Relaxed structures from a DFT study of As on Ga's site at the Ga core of the 30° Shockley partial in GaAs (F-43m)

They can include metastable forms and reference structures, such as a clean host or a free molecule. Learned potentials proposed many of the starting structures, and made any amorphous part.

The defect in the dipole's cell (As289Ga287), relaxed in r2SCAN:
576
Lattice="21.4436 -19.6645 0.9696 20.3312 19.6645 -0.8532 0 0 16.0337" pbc="T T T"
As 12.494 9.398 -0.366
Ga 28.729 10.235 -0.276
As 17.191 6.128 -0.19
Ga 19.507 6.941 -0.154
Ga 26.451 6.955 -0.203
As 19.488 9.396 -0.166
As 26.429 9.399 -0.203
Ga 14.826 10.206 -0.24
Ga 21.804 10.214 -0.156
As 14.854 12.673 -0.214
Ga 24.208 3.68 -0.098
As 24.151 6.129 -0.149
As 21.812 12.668 -0.121
Ga 17.186 13.482 -0.133
Ga 24.126 13.492 -0.143
As 24.158 15.943 -0.068
Ga 15.155 0.389 0.035
Ga 22.04 0.403 0.048
As 17.245 15.941 -0.044
Ga 19.58 16.775 -0.015
As 12.893 -0.44 0.063
Ga 26.86 -2.862 0.236
Ga 12.953 -2.893 0.263
As 31.635 -3.594 0.375
Ga 10.732 -6.252 0.471
Ga 31.625 -6.092 0.49
As 10.718 -3.848 0.473
As 8.402 -7 0.609
Ga 6.133 -2.873 0.741
Ga 33.987 -2.873 0.816
As 32.122 0.679 0.82
As 6.212 -0.412 0.933
Ga 3.956 0.419 0.977
As 41.184 -0.425 1.118
Ga 38.909 0.423 1.174
As 4.229 2.874 1.212
As 34.276 -0.39 1.267
Ga 6.598 3.661 1.289
As 6.643 6.129 1.376
Ga 34.561 3.754 1.454
As 34.531 6.187 1.521
Ga 8.988 6.915 1.547
Ga 11.328 10.237 1.612
As 11.415 2.789 1.672
As 32.236 2.987 1.655
As 13.685 6.118 1.713
Ga 29.909 6.996 1.684
As 29.901 9.43 1.707
Ga 13.727 3.653 1.784
Ga 27.658 3.702 1.825
As 27.619 6.147 1.796
Ga 16.008 6.937 1.798
As 15.998 9.398 1.778
As 22.961 9.394 1.844
Ga 18.323 10.21 1.835
Ga 25.269 10.213 1.809
As 25.268 12.658 1.843
As 9.512 -0.615 1.944
As 18.431 2.855 1.9
As 25.378 2.86 1.914
Ga 20.736 3.673 1.916
As 20.677 6.125 1.858
Ga 22.984 6.945 1.852
As 18.341 12.667 1.871
Ga 20.663 13.488 1.893
As 30.192 -0.358 1.997
Ga 11.702 0.354 2.044
Ga 18.577 0.404 2.047
Ga 25.53 0.412 2.027
As 20.712 15.943 1.976
Ga 23.034 16.778 1.961
As 16.291 -0.421 2.074
As 23.235 -0.418 2.059
As 18.733 -16.781 2.206
Ga 21.056 -15.953 2.178
As 21.05 -3.685 2.187
Ga 16.402 -2.871 2.199
Ga 23.36 -2.87 2.193
As 21.115 -13.497 2.251
Ga 16.514 -12.666 2.301
Ga 23.441 -12.681 2.265
As 16.508 -10.22 2.328
As 23.462 -10.221 2.289
Ga 18.821 -9.403 2.286
Ga 25.789 -9.409 2.336
As 18.796 -6.953 2.268
As 25.786 -6.943 2.306
Ga 14.161 -6.151 2.334
Ga 21.107 -6.137 2.254
As 14.113 -3.703 2.272
As 28.085 -3.647 2.283
Ga 30.428 -2.835 2.332
Ga 28.115 -6.125 2.375
As 30.45 -10.266 2.479
Ga 11.885 -9.438 2.455
As 11.872 -7.008 2.476
As 32.791 -6.942 2.533
Ga 9.556 -2.966 2.461
Ga 7.242 -6.187 2.63
Ga 35.13 -6.16 2.745
As 7.254 -3.755 2.697
As 35.178 -3.685 2.828
Ga 37.537 -2.888 2.932
Ga 7.534 0.38 2.931
As 2.818 -0.422 2.972
Ga 0.545 0.42 3.032
As 37.709 -0.421 3.15
Ga 35.458 0.491 3.28
As 7.789 2.827 3.298
As 35.626 2.928 3.466
Ga 10.166 3.579 3.6
As 10.163 6.07 3.584
Ga 33.392 6.989 3.554
As 12.494 9.401 3.644
Ga 31.048 3.755 3.709
As 31.081 6.188 3.665
Ga 12.49 6.92 3.691
Ga 28.737 10.235 3.725
As 14.93 2.843 3.829
As 17.189 6.125 3.818
Ga 26.452 6.96 3.805
As 19.488 9.395 3.841
As 26.433 9.405 3.802
Ga 14.823 10.216 3.768
As 14.845 12.686 3.795
As 21.913 2.854 3.93
As 28.796 2.898 3.86
Ga 17.244 3.668 3.883
Ga 24.206 3.682 3.909
As 24.152 6.131 3.856
Ga 19.505 6.94 3.854
Ga 21.804 10.214 3.852
As 21.816 12.668 3.886
Ga 17.18 13.488 3.874
Ga 24.132 13.493 3.863
As 24.173 15.945 3.938
Ga 22.052 0.403 4.04
Ga 28.994 0.47 4.014
As 17.232 15.948 3.964
Ga 19.568 16.776 3.992
As 12.807 -0.445 4.107
As 19.762 -0.418 4.054
As 26.716 -0.415 4.05
Ga 15.095 0.393 4.055
As 22.188 -16.783 4.175
Ga 24.528 -15.96 4.19
Ga 17.619 -15.938 4.233
As 17.576 -3.691 4.204
As 24.55 -3.683 4.219
Ga 19.874 -2.869 4.177
As 17.65 -13.488 4.296
As 24.591 -13.502 4.271
Ga 19.968 -12.673 4.263
Ga 26.929 -12.699 4.338
As 19.977 -10.219 4.289
Ga 15.353 -9.409 4.343
Ga 22.296 -9.406 4.289
As 15.328 -6.964 4.328
As 22.279 -6.95 4.267
Ga 17.632 -6.14 4.271
Ga 24.6 -6.141 4.295
Ga 12.944 -2.892 4.274
Ga 26.869 -2.868 4.257
As 13.05 -10.245 4.432
As 26.954 -10.232 4.354
As 29.294 -6.944 4.41
As 31.646 -3.612 4.421
Ga 29.287 -9.425 4.458
Ga 10.701 -6.17 4.481
Ga 31.625 -6.107 4.507
As 10.665 -3.728 4.487
As 8.397 -6.993 4.613
Ga 6.162 -2.897 4.744
Ga 34.006 -2.893 4.842
As 6.309 -0.435 4.899
Ga 4.028 0.411 4.966
As 41.137 -0.422 5.125
As 34.273 -0.431 5.226
Ga 38.854 0.422 5.189
As 4.243 2.87 5.215
Ga 6.605 3.665 5.29
As 6.646 6.132 5.379
Ga 34.546 3.793 5.508
As 34.539 6.216 5.55
Ga 8.991 6.913 5.556
Ga 11.327 10.236 5.623
Ga 32.21 0.663 5.659
As 11.395 2.792 5.679
As 32.232 3.038 5.711
As 13.681 6.111 5.723
Ga 29.909 6.989 5.695
As 29.901 9.425 5.705
Ga 13.72 3.643 5.797
As 27.613 6.155 5.805
Ga 16.005 6.934 5.805
As 15.997 9.397 5.782
Ga 18.322 10.209 5.841
Ga 25.268 10.211 5.818
As 18.434 2.855 5.907
As 25.362 2.859 5.922
Ga 20.738 3.673 5.923
Ga 27.636 3.714 5.869
As 20.678 6.125 5.865
Ga 22.985 6.943 5.861
As 22.96 9.392 5.852
As 18.341 12.667 5.873
As 25.266 12.655 5.853
Ga 20.664 13.489 5.897
Ga 18.588 0.404 6.037
Ga 25.503 0.41 6.032
As 20.714 15.944 5.976
Ga 23.037 16.781 5.962
As 16.305 -0.423 6.056
As 23.215 -0.422 6.058
As 30.131 -0.416 6.069
Ga 11.592 0.358 6.084
As 18.724 -16.784 6.223
Ga 21.049 -15.954 6.19
As 21.047 -3.686 6.195
Ga 16.405 -2.874 6.198
Ga 23.354 -2.872 6.2
As 21.109 -13.499 6.261
Ga 16.521 -12.652 6.319
Ga 23.435 -12.682 6.275
As 16.511 -10.21 6.341
As 23.455 -10.225 6.298
Ga 18.822 -9.399 6.297
Ga 25.783 -9.418 6.347
As 25.775 -6.956 6.317
As 18.795 -6.95 6.278
Ga 14.163 -6.154 6.336
Ga 21.106 -6.138 6.264
As 14.116 -3.708 6.273
As 28.065 -3.677 6.304
Ga 11.885 -9.442 6.445
As 11.873 -7.012 6.448
Ga 28.101 -6.144 6.391
Ga 30.4 -2.876 6.372
As 30.45 -10.268 6.489
As 32.789 -6.946 6.551
Ga 7.24 -6.194 6.641
Ga 9.541 -2.974 6.555
As 7.242 -3.762 6.724
Ga 35.126 -6.156 6.767
As 35.168 -3.687 6.866
Ga 37.524 -2.885 6.947
As 2.837 -0.418 6.947
As 9.574 -0.608 7.011
Ga 0.559 0.419 7.009
Ga 7.398 0.393 6.962
As 37.673 -0.419 7.177
Ga 35.395 0.462 7.327
As 7.766 2.829 7.307
As 35.608 2.911 7.491
Ga 10.157 3.569 7.617
As 10.158 6.063 7.596
Ga 33.378 7.009 7.58
As 31.063 6.217 7.692
Ga 12.486 6.916 7.7
As 12.494 9.396 7.653
Ga 28.732 10.23 7.727
As 14.94 2.84 7.837
Ga 31.035 3.79 7.752
As 17.191 6.128 7.825
Ga 26.449 6.957 7.822
As 19.488 9.396 7.849
As 26.429 9.4 7.812
Ga 14.825 10.208 7.775
As 14.852 12.675 7.802
As 21.909 2.853 7.941
As 28.788 2.895 7.866
Ga 17.247 3.672 7.889
Ga 24.203 3.679 7.926
As 24.15 6.128 7.865
Ga 19.508 6.941 7.862
Ga 21.804 10.214 7.86
As 21.812 12.668 7.894
Ga 17.185 13.484 7.879
Ga 24.126 13.491 7.871
As 24.158 15.942 7.946
Ga 22.038 0.402 8.049
Ga 28.905 0.455 8.02
As 17.244 15.942 7.963
Ga 19.578 16.776 7.995
As 12.895 -0.441 8.079
As 19.745 -0.418 8.064
As 26.646 -0.422 8.055
Ga 15.157 0.389 8.051
As 22.193 -16.785 8.178
Ga 24.532 -15.963 8.193
Ga 17.596 -15.946 8.247
As 17.568 -3.687 8.214
As 24.533 -3.692 8.227
Ga 19.868 -2.868 8.185
As 17.646 -13.494 8.31
As 24.592 -13.505 8.275
Ga 19.963 -12.678 8.275
Ga 26.93 -12.706 8.346
As 19.974 -10.224 8.298
Ga 22.292 -9.411 8.299
As 15.322 -6.957 8.339
As 22.272 -6.957 8.276
Ga 17.627 -6.137 8.281
Ga 24.59 -6.148 8.304
Ga 12.954 -2.894 8.278
Ga 26.846 -2.872 8.269
As 13.039 -10.221 8.446
As 26.952 -10.238 8.363
Ga 15.347 -9.402 8.355
As 29.292 -6.949 8.422
As 31.646 -3.611 8.443
Ga 29.285 -9.427 8.468
Ga 10.733 -6.254 8.485
Ga 31.62 -6.099 8.521
As 10.719 -3.85 8.489
As 8.403 -7.004 8.616
Ga 6.133 -2.874 8.756
Ga 34.001 -2.813 8.871
As 6.212 -0.413 8.947
Ga 3.956 0.418 8.989
As 41.178 -0.424 9.115
Ga 38.9 0.419 9.171
As 4.23 2.873 9.227
As 34.141 -0.363 9.28
Ga 6.599 3.66 9.305
As 6.643 6.128 9.393
Ga 34.487 3.766 9.53
As 34.533 6.199 9.558
Ga 8.988 6.914 9.565
Ga 11.328 10.236 9.632
As 11.415 2.789 9.689
As 32.188 3.006 9.712
As 13.686 6.117 9.73
Ga 29.894 7.024 9.707
As 29.893 9.452 9.718
Ga 13.728 3.652 9.801
As 27.614 6.149 9.817
Ga 16.009 6.936 9.814
As 15.999 9.398 9.793
Ga 18.323 10.21 9.85
Ga 25.27 10.214 9.827
As 18.432 2.855 9.917
As 25.368 2.86 9.935
Ga 20.737 3.672 9.934
Ga 27.653 3.701 9.894
As 20.678 6.125 9.875
Ga 22.986 6.943 9.871
As 22.962 9.394 9.86
As 18.341 12.668 9.884
As 25.268 12.659 9.859
Ga 20.663 13.489 9.908
As 9.512 -0.615 9.96
As 30.033 -0.412 10.003
Ga 25.48 0.41 10.046
As 20.711 15.943 9.988
Ga 23.033 16.778 9.974
As 16.295 -0.42 10.089
As 23.199 -0.424 10.07
Ga 11.702 0.354 10.061
Ga 18.582 0.404 10.061
As 18.729 -16.787 10.225
Ga 21.049 -15.957 10.194
As 21.041 -3.688 10.203
Ga 16.404 -2.87 10.215
Ga 23.346 -2.874 10.209
As 21.111 -13.502 10.268
Ga 16.508 -12.658 10.328
Ga 23.436 -12.688 10.282
As 16.508 -10.214 10.348
As 23.453 -10.231 10.307
Ga 18.819 -9.402 10.305
As 18.793 -6.953 10.285
As 25.766 -6.964 10.325
Ga 21.102 -6.14 10.272
As 14.114 -3.701 10.288
As 28.043 -3.688 10.309
Ga 25.779 -9.423 10.354
Ga 14.161 -6.147 10.352
Ga 28.089 -6.149 10.398
Ga 30.355 -2.834 10.352
Ga 32.156 0.664 10.398
As 30.45 -10.269 10.497
Ga 11.883 -9.431 10.476
As 11.872 -7.002 10.493
Ga 9.556 -2.966 10.476
As 32.794 -6.947 10.556
Ga 7.243 -6.19 10.641
As 7.254 -3.757 10.711
Ga 35.133 -6.159 10.765
As 35.189 -3.696 10.849
Ga 37.547 -2.893 10.947
Ga 7.533 0.378 10.948
As 2.819 -0.422 10.982
Ga 0.545 0.419 11.036
As 37.769 -0.437 11.159
Ga 35.494 0.375 11.253
As 7.789 2.825 11.316
As 35.617 2.858 11.471
Ga 10.166 3.578 11.617
As 10.163 6.069 11.601
Ga 33.38 7.008 11.578
Ga 31.072 3.862 11.723
As 31.051 6.272 11.701
Ga 12.49 6.919 11.708
As 12.496 9.398 11.661
Ga 28.733 10.244 11.743
As 14.932 2.844 11.847
As 17.189 6.125 11.835
Ga 26.453 6.963 11.827
As 26.431 9.408 11.822
Ga 14.826 10.211 11.785
As 14.85 12.678 11.81
As 28.835 2.868 11.869
Ga 17.245 3.668 11.901
Ga 24.206 3.68 11.934
As 24.153 6.131 11.875
Ga 19.507 6.94 11.871
As 19.489 9.396 11.858
Ga 21.805 10.215 11.869
As 21.816 12.669 11.903
Ga 17.184 13.482 11.891
Ga 24.131 13.494 11.88
Ga 28.883 0.39 12.007
As 21.912 2.855 11.952
As 17.242 15.939 11.978
As 24.171 15.946 11.955
Ga 19.574 16.774 12.009
As 12.809 -0.443 12.124
As 19.758 -0.417 12.076
As 26.612 -0.424 12.077
Ga 15.099 0.393 12.072
Ga 22.045 0.404 12.066
As 22.189 -16.785 12.188
Ga 17.583 -15.955 12.244
Ga 24.527 -15.961 12.205
As 17.575 -3.689 12.223
As 24.525 -3.697 12.236
Ga 19.873 -2.868 12.196
As 17.646 -13.501 12.312
As 24.591 -13.503 12.287
Ga 19.961 -12.681 12.28
As 19.972 -10.227 12.306
Ga 22.289 -9.413 12.307
As 15.33 -6.956 12.347
As 22.268 -6.959 12.285
Ga 24.586 -6.151 12.313
Ga 17.632 -6.137 12.289
Ga 12.945 -2.89 12.291
Ga 26.833 -2.87 12.272
Ga 26.928 -12.7 12.355
As 26.953 -10.233 12.37
Ga 15.354 -9.399 12.362
As 29.297 -6.943 12.425
As 31.655 -3.592 12.416
As 13.053 -10.229 12.453
Ga 29.287 -9.423 12.475
Ga 10.701 -6.165 12.499
Ga 31.623 -6.082 12.516
As 10.665 -3.724 12.504
As 8.396 -6.986 12.63
Ga 6.162 -2.899 12.76
Ga 34.033 -2.852 12.852
As 6.305 -0.437 12.915
Ga 32.227 0.654 12.891
Ga 4.023 0.41 12.982
As 41.165 -0.426 13.142
Ga 38.89 0.418 13.194
As 4.242 2.87 13.231
As 34.353 -0.433 13.277
Ga 6.604 3.665 13.307
As 6.647 6.132 13.396
Ga 34.51 3.763 13.486
As 34.543 6.196 13.553
Ga 8.991 6.914 13.573
Ga 11.328 10.241 13.637
As 11.395 2.791 13.696
As 32.227 2.982 13.665
As 13.681 6.11 13.741
Ga 29.892 7.029 13.72
As 29.893 9.455 13.736
Ga 13.72 3.642 13.814
As 27.615 6.147 13.823
Ga 16.006 6.933 13.823
As 15.998 9.395 13.801
Ga 25.268 10.213 13.836
As 18.434 2.856 13.926
As 25.376 2.863 13.943
Ga 20.738 3.673 13.943
Ga 27.665 3.696 13.853
As 20.678 6.125 13.884
Ga 22.986 6.944 13.878
As 22.96 9.393 13.87
Ga 18.323 10.208 13.859
As 18.342 12.666 13.894
As 25.265 12.657 13.872
Ga 20.665 13.489 13.916
As 30.21 -0.354 13.966
As 20.715 15.944 13.996
Ga 23.037 16.781 13.981
As 16.307 -0.422 14.076
As 23.201 -0.421 14.094
Ga 11.591 0.357 14.101
Ga 18.59 0.405 14.061
Ga 25.482 0.412 14.067
As 18.727 -16.786 14.226
Ga 21.048 -15.955 14.202
As 21.043 -3.687 14.216
Ga 16.406 -2.872 14.217
Ga 23.35 -2.872 14.221
As 21.111 -13.5 14.276
Ga 16.514 -12.656 14.327
Ga 23.436 -12.682 14.291
As 23.456 -10.225 14.315
Ga 18.821 -9.4 14.314
As 18.795 -6.951 14.297
As 25.776 -6.954 14.331
Ga 21.104 -6.139 14.282
As 14.117 -3.704 14.291
As 28.065 -3.667 14.304
Ga 30.377 -2.788 14.316
As 16.512 -10.212 14.356
Ga 25.784 -9.416 14.362
Ga 14.164 -6.15 14.354
Ga 28.101 -6.132 14.398
As 30.452 -10.267 14.505
Ga 11.883 -9.432 14.464
As 11.873 -7.003 14.467
As 32.792 -6.941 14.557
Ga 9.54 -2.973 14.573
Ga 7.24 -6.194 14.662
As 7.241 -3.762 14.743
Ga 35.133 -6.164 14.78
As 35.189 -3.698 14.864
Ga 37.545 -2.894 14.962
As 9.572 -0.607 15.029
As 2.838 -0.418 14.97
Ga 0.561 0.419 15.034
Ga 7.394 0.392 14.979
As 37.753 -0.435 15.198
Ga 35.487 0.419 15.284
As 7.765 2.829 15.324
As 35.628 2.882 15.457
Ga 10.156 3.569 15.634
As 10.158 6.063 15.613
Ga 33.385 7.008 15.569
Ga 31.081 3.794 15.68
As 31.072 6.222 15.693
Ga 12.486 6.917 15.716
As 14.939 2.84 15.855
As 28.83 2.888 15.865
Ga 17.245 3.672 15.907
Ga 28.977 0.436 15.951
As 21.912 2.854 15.961
As 19.747 -0.416 16.091
As 26.694 -0.414 16.068
As 22.192 -16.784 16.194
Ga 24.532 -15.962 16.21
As 17.569 -3.686 16.233
As 24.545 -3.686 16.244
Ga 19.869 -2.867 16.206
Ga 17.605 -15.95 16.25
As 17.65 -13.497 16.317
As 24.593 -13.502 16.292
Ga 19.966 -12.677 16.289
As 19.977 -10.223 16.314
Ga 22.295 -9.408 16.316
As 22.278 -6.953 16.293
Ga 17.628 -6.136 16.298
Ga 24.598 -6.142 16.319
Ga 26.932 -12.702 16.363
As 26.956 -10.233 16.378
Ga 15.35 -9.401 16.368
As 15.323 -6.957 16.356
As 29.297 -6.939 16.43
As 13.044 -10.222 16.459
Ga 29.288 -9.421 16.482
